Relaxed crystal structures

FeScF6 (Imma), relaxed in r2SCAN+U:
{"group": "Imma", "cell": {"a": 7.634, "b": 7.386, "c": 10.622}, "sites": [["Fe", "4a", 0, 0, 0], ["Sc", "4c", 0.25, 0.25, 0.25], ["F", "4e", 0, 0.25, 0.9448], ["F", "4e", 0, 0.25, 0.3116], ["F", "16j", 0.178, 0.0605, 0.123]]}

FeInF6 (Imma), relaxed in r2SCAN+U:
{"group": "Imma", "cell": {"a": 7.76, "b": 7.433, "c": 10.735}, "sites": [["Fe", "4a", 0, 0, 0], ["In", "4c", 0.25, 0.25, 0.25], ["F", "4e", 0, 0.25, 0.9496], ["F", "4e", 0, 0.25, 0.3186], ["F", "16j", 0.1759, 0.0546, 0.1222]]}

FeCrF6 (Imma), relaxed in r2SCAN+U:
{"group": "Imma", "cell": {"a": 7.22, "b": 7.302, "c": 10.273}, "sites": [["Fe", "4a", 0, 0, 0], ["Cr", "4c", 0.25, 0.25, 0.25], ["F", "4e", 0, 0.25, 0.3109], ["F", "4e", 0, 0.25, 0.9383], ["F", "16j", 0.1889, 0.0651, 0.1257]]}

Be2FeF7 (Cmmm), relaxed in r2SCAN+U:
{"group": "Cmmm", "cell": {"a": 7.201, "b": 13.662, "c": 7.049}, "sites": [["Fe", "4e", 0.25, 0.25, 0], ["Be", "8n", 0, 0.1111, 0.2851], ["F", "16r", 0.1755, 0.1575, 0.1937], ["F", "4i", 0, 0.3019, 0], ["F", "4j", 0, 0.1314, 0.5], ["F", "4k", 0, 0, 0.2468]]}

FeHfF6 (P-1), relaxed in r2SCAN:
{"group": "P-1", "cell": {"a": 5.379, "b": 5.446, "c": 5.646, "alpha": 61.89, "beta": 62.17, "gamma": 60.42}, "sites": [["Fe", "1a", 0, 0, 0], ["Hf", "1h", 0.5, 0.5, 0.5], ["F", "2i", 0.1578, 0.3515, 0.7444], ["F", "2i", 0.2482, 0.8405, 0.2532], ["F", "2i", 0.353, 0.7472, 0.7425]]}
